Relaxed crystal structures

KZn4AsP2 (P4/mmm), relaxed in r2SCANh:
{"group": "P4/mmm", "cell": {"a": 4.056, "c": 10.083}, "sites": [["K", "1a", 0, 0, 0], ["Zn", "4i", 0, 0.5, 0.3349], ["As", "1b", 0, 0, 0.5], ["P", "2h", 0.5, 0.5, 0.2077]]}

Na2Zn2AsP (P4mm), relaxed in r2SCANh:
{"group": "P4mm", "cell": {"a": 4.092, "c": 6.944}, "sites": [["Zn", "2c", 0.5, 0, 0], ["As", "1a", 0, 0, 0.2214], ["P", "1b", 0.5, 0.5, 0.7939], ["Na", "1a", 0, 0, 0.6542], ["Na", "1b", 0.5, 0.5, 0.3618]]}

Zn2Si2AsP3 (C2), relaxed in r2SCANh:
{"group": "C2", "cell": {"a": 11.903, "b": 5.423, "c": 5.442, "beta": 117.52}, "sites": [["Zn", "4c", 0.8714, 0, 0.6131], ["Si", "4c", 0.3732, 0.0133, 0.1283], ["As", "2a", 0, 0.2705, 0], ["P", "2b", 0, 0.7413, 0.5], ["P", "4c", 0.7499, 0.2594, 0.2307]]}

MgZn2AsP (P3m1), relaxed in r2SCANh:
{"group": "P3m1", "cell": {"a": 3.988, "c": 6.577}, "sites": [["Mg", "1a", 0, 0, 0], ["Zn", "1b", "1/3", "2/3", 0.6414], ["Zn", "1c", "2/3", "1/3", 0.3812], ["As", "1b", "1/3", "2/3", 0.2427], ["P", "1c", "2/3", "1/3", 0.7594]]}

NaZn4AsP2 (R-3m), relaxed in r2SCANh:
{"group": "R-3m", "cell": {"a": 4.031, "c": 32.54}, "sites": [["Na", "3b", 0, 0, 0.5], ["As", "3a", 0, 0, 0], ["P", "6c", 0, 0, 0.2269], ["Zn", "6c", 0, 0, 0.0961], ["Zn", "6c", 0, 0, 0.2994]]}

Zn2Si2AsP3 (P2221), relaxed in r2SCANh:
{"group": "P222_1", "cell": {"a": 5.426, "b": 5.447, "c": 10.544}, "sites": [["Zn", "4e", 0.7399, 0.7449, 0.8714], ["Si", "4e", 0.7495, 0.7446, 0.3732], ["As", "2a", 0.0093, 0, 0], ["P", "2b", 0.4798, 0.5, 0], ["P", "2c", 0, 0.5138, 0.25], ["P", "2d", 0.5, 0.9752, 0.25]]}

Zn2Si2AsP3 (Pc), relaxed in r2SCANh:
{"group": "Pn", "cell": {"a": 6.27, "b": 6.502, "c": 7.651, "beta": 90.21}, "sites": [["Zn", "2a", 0, 0.8257, 0.625], ["Zn", "2a", 0.5003, 0.6565, 0.3856], ["Si", "2a", -0.0148, 0.8277, 0.1277], ["Si", "2a", 0.4966, 0.6719, 0.8706], ["As", "2a", 0.3611, 0.8231, 0.1227], ["P", "2a", 0.8582, 0.6794, 0.8842], ["P", "2a", 0.3774, 0.8411, 0.6336], ["P", "2a", 0.8775, 0.6549, 0.3678]]}
